Relaxed structures from a DFT study of N2O adsorbed on Rh(111) precovered with 6.0 Cl per nm²

They can include metastable forms and reference structures, such as a clean host or a free molecule. Learned potentials proposed many of the starting structures, and made any amorphous part.

A slab (Cl6N2ORh64), relaxed in rev-vdW-DF2 with the first 32 atoms held:
73
Lattice="10.7803 0 0 -5.3901 9.336 0 0 0 25" pbc="T T F"
Rh 0 1.556 6
Rh 2.695 1.556 6
Rh 5.39 1.556 6
Rh 8.085 1.556 6
Rh -1.347 3.89 6
Rh 1.347 3.89 6
Rh 4.043 3.89 6
Rh 6.738 3.89 6
Rh -2.695 6.224 6
Rh 0 6.224 6
Rh 2.695 6.224 6
Rh 5.39 6.224 6
Rh -4.043 8.558 6
Rh -1.348 8.558 6
Rh 1.348 8.558 6
Rh 4.043 8.558 6
Rh 1.347 0.778 8.2
Rh 4.043 0.778 8.2
Rh 6.738 0.778 8.2
Rh 9.433 0.778 8.2
Rh 0 3.112 8.2
Rh 2.695 3.112 8.2
Rh 5.39 3.112 8.2
Rh 8.085 3.112 8.2
Rh -1.347 5.446 8.2
Rh 1.347 5.446 8.2
Rh 4.043 5.446 8.2
Rh 6.738 5.446 8.2
Rh -2.695 7.78 8.2
Rh 0 7.78 8.2
Rh 2.695 7.78 8.2
Rh 5.39 7.78 8.2
Rh 2.687 0.013 10.398
Rh 8.086 0.009 10.362
Rh 1.337 2.319 10.369
Rh 4.045 2.328 10.363
Rh 6.735 2.337 10.426
Rh -1.357 2.35 10.374
Rh 0.005 4.663 10.364
Rh 2.692 4.681 10.368
Rh 5.375 4.657 10.373
Rh 8.074 4.67 10.359
Rh -4.033 7.003 10.399
Rh -1.36 7.018 10.372
Rh 1.334 6.999 10.367
Rh 4.058 7.003 10.37
Rh 0.012 9.333 10.371
Rh 5.38 9.329 10.399
Rh 2.663 1.552 12.52
Rh -1.349 3.895 12.522
Rh 1.335 3.903 12.522
Rh 4.037 3.892 12.529
Rh 0.012 6.229 12.526
Rh 2.685 6.21 12.525
Rh 5.388 6.205 12.549
Rh -2.69 6.252 12.521
Rh 4.056 8.54 12.521
Rh 1.346 8.555 12.524
Rh 5.419 1.53 12.57
Rh -0.022 1.573 12.557
Rh 8.087 1.595 12.575
Rh 6.698 3.88 12.578
Rh -4.046 8.559 12.641
Rh -1.332 8.572 12.553
Cl 2.588 3.152 14.419
Cl -1.279 5.516 14.42
Cl 2.699 7.682 14.42
Cl 4.746 0.337 14.566
Cl 9.46 1.631 14.564
Cl 5.972 5.049 14.563
N -4.062 8.568 14.635
N -4.079 8.579 15.772
O -4.096 8.59 16.961

A slab (Cl6N2ORh64), relaxed in rev-vdW-DF2 with the first 32 atoms held:
73
Lattice="10.7803 0 0 -5.3901 9.336 0 0 0 25" pbc="T T F"
Rh 0 1.556 6
Rh 2.695 1.556 6
Rh 5.39 1.556 6
Rh 8.085 1.556 6
Rh -1.347 3.89 6
Rh 1.347 3.89 6
Rh 4.043 3.89 6
Rh 6.738 3.89 6
Rh -2.695 6.224 6
Rh 0 6.224 6
Rh 2.695 6.224 6
Rh 5.39 6.224 6
Rh -4.043 8.558 6
Rh -1.348 8.558 6
Rh 1.348 8.558 6
Rh 4.043 8.558 6
Rh 1.347 0.778 8.2
Rh 4.043 0.778 8.2
Rh 6.738 0.778 8.2
Rh 9.433 0.778 8.2
Rh 0 3.112 8.2
Rh 2.695 3.112 8.2
Rh 5.39 3.112 8.2
Rh 8.085 3.112 8.2
Rh -1.347 5.446 8.2
Rh 1.347 5.446 8.2
Rh 4.043 5.446 8.2
Rh 6.738 5.446 8.2
Rh -2.695 7.78 8.2
Rh 0 7.78 8.2
Rh 2.695 7.78 8.2
Rh 5.39 7.78 8.2
Rh 2.705 0.005 10.4
Rh 5.378 0.011 10.382
Rh -1.349 2.348 10.37
Rh 1.331 2.33 10.375
Rh 4.038 2.339 10.359
Rh 6.745 2.331 10.367
Rh 0.007 4.683 10.396
Rh 2.698 4.679 10.367
Rh 5.38 4.668 10.392
Rh 8.067 4.673 10.378
Rh -4.028 7.001 10.388
Rh -1.356 7.009 10.365
Rh 1.343 7.003 10.364
Rh 4.059 7.009 10.411
Rh -5.379 9.328 10.372
Rh 2.691 9.328 10.37
Rh 2.68 1.538 12.548
Rh -0.001 1.575 12.533
Rh 5.405 1.563 12.549
Rh 8.081 1.56 12.518
Rh 1.319 3.906 12.539
Rh 4.027 3.905 12.515
Rh 0.025 6.221 12.531
Rh -4.026 8.545 12.548
Rh 1.365 8.568 12.522
Rh 4.038 8.556 12.534
Rh -1.35 3.903 12.556
Rh 6.723 3.868 12.551
Rh -2.729 6.192 12.558
Rh 2.699 6.236 12.574
Rh 5.369 6.233 12.631
Rh -1.365 8.595 12.566
Cl 9.43 0.776 14.401
Cl 2.588 3.122 14.396
Cl 0.1 7.867 14.397
Cl 6.053 2.671 14.545
Cl -1.944 5.044 14.539
N 5.04 6.146 14.589
O 2.789 6.328 14.64
Cl -3.446 8.684 14.755
N 3.994 6.213 15.171

A slab (Cl6N2ORh64), relaxed in rev-vdW-DF2 with the first 32 atoms held:
73
Lattice="10.7803 0 0 -5.3901 9.336 0 0 0 25" pbc="T T F"
Rh 0 1.556 6
Rh 2.695 1.556 6
Rh 5.39 1.556 6
Rh 8.085 1.556 6
Rh -1.347 3.89 6
Rh 1.347 3.89 6
Rh 4.043 3.89 6
Rh 6.738 3.89 6
Rh -2.695 6.224 6
Rh 0 6.224 6
Rh 2.695 6.224 6
Rh 5.39 6.224 6
Rh -4.043 8.558 6
Rh -1.348 8.558 6
Rh 1.348 8.558 6
Rh 4.043 8.558 6
Rh 1.347 0.778 8.2
Rh 4.043 0.778 8.2
Rh 6.738 0.778 8.2
Rh 9.433 0.778 8.2
Rh 0 3.112 8.2
Rh 2.695 3.112 8.2
Rh 5.39 3.112 8.2
Rh 8.085 3.112 8.2
Rh -1.347 5.446 8.2
Rh 1.347 5.446 8.2
Rh 4.043 5.446 8.2
Rh 6.738 5.446 8.2
Rh -2.695 7.78 8.2
Rh 0 7.78 8.2
Rh 2.695 7.78 8.2
Rh 5.39 7.78 8.2
Rh 2.691 0.018 10.366
Rh 1.335 2.334 10.366
Rh 4.055 2.332 10.37
Rh 6.752 2.34 10.402
Rh 9.421 2.349 10.378
Rh -2.699 4.683 10.387
Rh 0.015 4.667 10.37
Rh 2.695 4.681 10.371
Rh 5.371 4.664 10.374
Rh -1.346 6.999 10.357
Rh 1.344 7.012 10.419
Rh 4.042 7.012 10.417
Rh 6.731 6.999 10.357
Rh -5.386 9.33 10.367
Rh -0.011 9.329 10.372
Rh 2.688 9.332 10.364
Rh 2.686 1.548 12.524
Rh 0.011 1.561 12.527
Rh 8.089 1.6 12.534
Rh 1.341 3.886 12.518
Rh 4.051 3.881 12.524
Rh -2.705 6.23 12.506
Rh 4.058 8.545 12.541
Rh -4.057 8.572 12.528
Rh -1.354 8.572 12.522
Rh 5.396 1.541 12.553
Rh -1.34 3.901 12.561
Rh 6.722 3.887 12.576
Rh 0.006 6.204 12.556
Rh 5.375 6.212 12.564
Rh 2.691 6.26 12.638
Rh 1.31 8.559 12.567
Cl 9.527 0.778 14.418
Cl 2.673 3.019 14.427
Cl -2.747 7.926 14.416
Cl 6.028 0.406 14.562
Cl -0.681 5.035 14.562
Cl 6.017 5.005 14.561
N 2.66 6.334 14.637
N 2.601 6.456 15.767
O 2.543 6.583 16.948

A slab (Cl6N2ORh64), relaxed in rev-vdW-DF2 with the first 32 atoms held:
73
Lattice="10.7803 0 0 -5.3901 9.336 0 0 0 25" pbc="T T F"
Rh 0 1.556 6
Rh 2.695 1.556 6
Rh 5.39 1.556 6
Rh 8.085 1.556 6
Rh -1.347 3.89 6
Rh 1.347 3.89 6
Rh 4.043 3.89 6
Rh 6.738 3.89 6
Rh -2.695 6.224 6
Rh 0 6.224 6
Rh 2.695 6.224 6
Rh 5.39 6.224 6
Rh -4.043 8.558 6
Rh -1.348 8.558 6
Rh 1.348 8.558 6
Rh 4.043 8.558 6
Rh 1.347 0.778 8.2
Rh 4.043 0.778 8.2
Rh 6.738 0.778 8.2
Rh 9.433 0.778 8.2
Rh 0 3.112 8.2
Rh 2.695 3.112 8.2
Rh 5.39 3.112 8.2
Rh 8.085 3.112 8.2
Rh -1.347 5.446 8.2
Rh 1.347 5.446 8.2
Rh 4.043 5.446 8.2
Rh 6.738 5.446 8.2
Rh -2.695 7.78 8.2
Rh 0 7.78 8.2
Rh 2.695 7.78 8.2
Rh 5.39 7.78 8.2
Rh 2.692 0.003 10.426
Rh 5.381 0.017 10.374
Rh -1.351 2.347 10.368
Rh 1.332 2.323 10.373
Rh 4.031 2.336 10.359
Rh 6.743 2.329 10.364
Rh 0.015 4.669 10.37
Rh 2.705 4.669 10.399
Rh 5.377 4.684 10.373
Rh 8.072 4.665 10.367
Rh -4.031 6.999 10.371
Rh -1.346 7.011 10.362
Rh 1.338 6.995 10.399
Rh 4.034 7.015 10.398
Rh -5.388 9.33 10.363
Rh 2.685 9.321 10.369
Rh -0.005 1.558 12.529
Rh 5.388 1.561 12.522
Rh 8.072 1.569 12.522
Rh -1.357 3.876 12.525
Rh 1.345 3.871 12.549
Rh 4.048 3.918 12.521
Rh 6.75 3.895 12.526
Rh -2.696 6.221 12.524
Rh 0.013 6.206 12.521
Rh 4.011 8.554 12.52
Rh 2.655 1.546 12.578
Rh 2.691 6.225 12.64
Rh 5.406 6.239 12.553
Rh -4.014 8.533 12.57
Rh -1.346 8.597 12.575
Rh 1.325 8.575 12.557
Cl 9.325 0.818 14.419
Cl 5.458 3.182 14.42
Cl -1.344 5.348 14.42
Cl 1.928 2.714 14.564
N 2.677 6.236 14.635
Cl 6.094 7.34 14.566
Cl 0.028 8.632 14.564
N 2.662 6.25 15.772
O 2.647 6.265 16.961

A slab (Cl6N2ORh64), relaxed in rev-vdW-DF2 with the first 32 atoms held:
73
Lattice="10.7803 0 0 -5.3901 9.336 0 0 0 25" pbc="T T F"
Rh 0 1.556 6
Rh 2.695 1.556 6
Rh 5.39 1.556 6
Rh 8.085 1.556 6
Rh -1.347 3.89 6
Rh 1.347 3.89 6
Rh 4.043 3.89 6
Rh 6.738 3.89 6
Rh -2.695 6.224 6
Rh 0 6.224 6
Rh 2.695 6.224 6
Rh 5.39 6.224 6
Rh -4.043 8.558 6
Rh -1.348 8.558 6
Rh 1.348 8.558 6
Rh 4.043 8.558 6
Rh 1.347 0.778 8.2
Rh 4.043 0.778 8.2
Rh 6.738 0.778 8.2
Rh 9.433 0.778 8.2
Rh 0 3.112 8.2
Rh 2.695 3.112 8.2
Rh 5.39 3.112 8.2
Rh 8.085 3.112 8.2
Rh -1.347 5.446 8.2
Rh 1.347 5.446 8.2
Rh 4.043 5.446 8.2
Rh 6.738 5.446 8.2
Rh -2.695 7.78 8.2
Rh 0 7.78 8.2
Rh 2.695 7.78 8.2
Rh 5.39 7.78 8.2
Rh 2.694 4.664 10.342
Rh 8.083 4.663 10.342
Rh 5.383 0.01 10.364
Rh 10.772 0.01 10.364
Rh 1.344 2.338 10.37
Rh 4.044 2.327 10.415
Rh 6.735 2.338 10.369
Rh 9.434 2.327 10.418
Rh 0.001 4.665 10.395
Rh 5.391 4.665 10.393
Rh -4.043 7.006 10.362
Rh -1.355 7 10.357
Rh 1.348 7.006 10.362
Rh 4.035 7 10.358
Rh -2.695 9.324 10.403
Rh 2.695 9.325 10.405
Rh 1.345 3.909 12.542
Rh 6.735 3.908 12.539
Rh -2.702 6.219 12.533
Rh -0.003 6.204 12.518
Rh 2.688 6.216 12.536
Rh 5.386 6.206 12.516
Rh -4.027 8.541 12.53
Rh 1.363 8.54 12.531
Rh 2.711 1.55 12.564
Rh 8.099 1.55 12.571
Rh 0 1.586 12.577
Rh 5.391 1.585 12.574
Rh -1.345 3.892 12.565
Rh 4.046 3.891 12.563
Rh -1.371 8.56 12.553
Rh 4.018 8.562 12.555
Cl 2.792 4.736 14.448
Cl -0.088 7.684 14.406
Cl 5.292 7.681 14.408
Cl 1.389 1.451 14.543
Cl 6.755 1.491 14.542
Cl -2.623 4.758 14.453
O 0.079 4.229 16.531
N -0.576 3.24 16.619
N -1.202 2.296 16.695

A slab (Cl6N2ORh64), relaxed in rev-vdW-DF2 with the first 32 atoms held:
73
Lattice="10.7803 0 0 -5.3901 9.336 0 0 0 25" pbc="T T F"
Rh 0 1.556 6
Rh 2.695 1.556 6
Rh 5.39 1.556 6
Rh 8.085 1.556 6
Rh -1.347 3.89 6
Rh 1.347 3.89 6
Rh 4.043 3.89 6
Rh 6.738 3.89 6
Rh -2.695 6.224 6
Rh 0 6.224 6
Rh 2.695 6.224 6
Rh 5.39 6.224 6
Rh -4.043 8.558 6
Rh -1.348 8.558 6
Rh 1.348 8.558 6
Rh 4.043 8.558 6
Rh 1.347 0.778 8.2
Rh 4.043 0.778 8.2
Rh 6.738 0.778 8.2
Rh 9.433 0.778 8.2
Rh 0 3.112 8.2
Rh 2.695 3.112 8.2
Rh 5.39 3.112 8.2
Rh 8.085 3.112 8.2
Rh -1.347 5.446 8.2
Rh 1.347 5.446 8.2
Rh 4.043 5.446 8.2
Rh 6.738 5.446 8.2
Rh -2.695 7.78 8.2
Rh 0 7.78 8.2
Rh 2.695 7.78 8.2
Rh 5.39 7.78 8.2
Rh 2.697 -0.001 10.368
Rh 8.08 0.018 10.372
Rh -1.338 2.331 10.367
Rh 1.354 2.347 10.377
Rh 4.025 2.339 10.409
Rh 6.721 2.331 10.377
Rh -0.018 4.67 10.376
Rh 2.693 4.684 10.39
Rh 5.399 4.661 10.375
Rh 8.08 4.673 10.354
Rh -1.343 7.014 10.407
Rh 1.348 7.001 10.361
Rh 4.04 7 10.361
Rh 6.727 7.016 10.408
Rh 0.006 9.333 10.373
Rh 5.376 9.331 10.374
Rh -0.016 1.556 12.525
Rh 2.685 1.597 12.539
Rh 8.087 1.552 12.532
Rh -1.354 3.901 12.524
Rh 6.729 3.893 12.531
Rh 2.694 6.229 12.513
Rh -2.699 6.257 12.525
Rh 1.345 8.569 12.525
Rh 4.054 8.57 12.536
Rh 5.381 1.541 12.558
Rh 1.33 3.897 12.566
Rh 4.053 3.889 12.572
Rh -0.039 6.206 12.577
Rh 5.426 6.206 12.575
Rh -4.053 8.524 12.562
Rh -1.322 8.538 12.577
Cl 1.229 0.765 14.415
Cl 8.081 3.079 14.415
Cl 2.726 7.954 14.422
Cl 0.679 5.036 14.547
Cl 4.708 0.421 14.557
Cl 4.709 5.034 14.559
O -2.778 6.343 16.087
N -3.674 6.882 16.658
N 6.249 7.396 17.195

A slab (Cl6N2ORh64), relaxed in rev-vdW-DF2 with the first 32 atoms held:
73
Lattice="10.7803 0 0 -5.3901 9.336 0 0 0 25" pbc="T T F"
Rh 0 1.556 6
Rh 2.695 1.556 6
Rh 5.39 1.556 6
Rh 8.085 1.556 6
Rh -1.347 3.89 6
Rh 1.347 3.89 6
Rh 4.043 3.89 6
Rh 6.738 3.89 6
Rh -2.695 6.224 6
Rh 0 6.224 6
Rh 2.695 6.224 6
Rh 5.39 6.224 6
Rh -4.043 8.558 6
Rh -1.348 8.558 6
Rh 1.348 8.558 6
Rh 4.043 8.558 6
Rh 1.347 0.778 8.2
Rh 4.043 0.778 8.2
Rh 6.738 0.778 8.2
Rh 9.433 0.778 8.2
Rh 0 3.112 8.2
Rh 2.695 3.112 8.2
Rh 5.39 3.112 8.2
Rh 8.085 3.112 8.2
Rh -1.347 5.446 8.2
Rh 1.347 5.446 8.2
Rh 4.043 5.446 8.2
Rh 6.738 5.446 8.2
Rh -2.695 7.78 8.2
Rh 0 7.78 8.2
Rh 2.695 7.78 8.2
Rh 5.39 7.78 8.2
Rh 0.003 0 10.367
Rh 5.379 0.016 10.375
Rh -1.35 2.349 10.374
Rh 1.33 2.337 10.406
Rh 4.035 2.336 10.352
Rh 6.745 2.328 10.367
Rh 0 4.673 10.368
Rh 2.706 4.663 10.375
Rh 5.385 4.684 10.377
Rh 8.068 4.664 10.372
Rh -4.036 6.998 10.376
Rh -1.344 6.999 10.367
Rh 1.338 6.999 10.373
Rh 4.032 7.014 10.408
Rh -2.702 9.324 10.406
Rh 2.688 9.325 10.379
Rh 2.664 1.542 12.521
Rh 5.373 1.555 12.524
Rh 8.074 1.567 12.525
Rh -1.357 3.883 12.546
Rh 4.033 3.892 12.532
Rh 6.738 3.89 12.529
Rh -2.698 6.21 12.538
Rh 0.001 6.225 12.507
Rh 4.003 8.547 12.537
Rh 0.023 1.583 12.559
Rh 1.373 3.866 12.566
Rh 2.705 6.217 12.563
Rh 5.394 6.238 12.558
Rh -4.011 8.542 12.576
Rh -1.359 8.595 12.568
Rh 1.335 8.576 12.558
Cl 9.382 0.893 14.409
Cl 5.379 3.113 14.415
Cl 1.877 5.149 14.525
Cl -1.746 5.169 14.502
Cl 0 8.387 14.525
Cl 6 7.398 14.555
O 2.297 1.467 15.964
N 2.539 1.222 17.104
N 2.767 0.989 18.192
